Relaxed surfaces of Hf3Ti2Ge3 (P63/mcm)

Miller indices refer to the conventional cell with roughly a = 7.8 Å, c = 5.3 Å. A slab's termination, or an adsorbate's site, needn't be the most stable one. Unless it was free, the lattice is the bulk crystal's, which may come from another functional.

A (10-10) slab with F added as an adsorbate (FGe24Hf24Ti16), relaxed in r2SCAN with the first 32 atoms held:
65
Lattice="5.3321 7.8064 0 -5.3321 7.8064 0 0 0 27.1117" pbc="T T F"
Ge 1.333 2.284 6.201
Ge -1.333 5.523 6.201
Ge 1.333 10.09 6.201
Ge -1.333 13.329 6.201
Ti 0 0 6.733
Ti -2.666 7.806 6.733
Ti 0 7.806 6.733
Ti 2.666 7.806 6.733
Hf -1.333 2.907 7.097
Hf 1.333 4.9 7.097
Hf -1.333 10.713 7.097
Hf 1.333 12.706 7.097
Hf 1.333 1.966 8.937
Hf -1.333 5.841 8.937
Ge -3.999 6.952 8.914
Ge 1.333 6.952 8.914
Ge -1.333 8.661 8.914
Ge 3.999 8.661 8.914
Hf 1.333 9.772 8.937
Hf -1.333 13.647 8.937
Hf -1.333 2.937 10.621
Hf 1.333 4.869 10.621
Hf -1.333 10.743 10.621
Hf 1.333 12.676 10.621
Ti 0 0 11.162
Ti -2.666 7.806 11.162
Ti 0 7.806 11.162
Ti 2.666 7.806 11.162
Ge 1.333 2.357 11.607
Ge -1.333 5.449 11.607
Ge 1.333 10.164 11.607
Ge -1.333 13.255 11.607
Ge -3.998 6.259 13.005
Ge 1.334 6.26 12.998
Ge -1.332 9.354 13.007
Ge 4 9.354 13.007
Ti -2.666 3.906 13.445
Ti 0.001 11.713 13.445
Ti 0 3.903 13.451
Ti -2.665 11.709 13.451
Hf -1.328 6.839 13.99
Hf 3.996 6.839 13.99
Hf -3.998 8.766 13.994
Hf 1.334 8.774 13.983
Hf -1.315 1.94 15.685
Ge 1.333 3.042 15.69
Ge -1.339 4.761 15.701
Hf -3.998 5.878 15.678
Hf 1.334 5.856 15.658
Hf -1.35 9.746 15.685
Ge 1.333 10.861 15.688
Ge -1.325 12.567 15.701
Hf 1.334 8.743 17.431
Hf -1.346 6.796 17.533
Hf 4.015 6.796 17.532
Hf -3.998 8.839 17.588
Ti -2.669 3.924 17.878
Ti -0.019 3.903 17.869
Ti -2.646 11.709 17.869
Ti 0.004 11.73 17.878
Ge -3.998 6.214 18.415
Ge 1.335 6.163 18.374
Ge -1.185 9.405 18.394
Ge 3.853 9.405 18.394
F 1.334 2.732 18.976
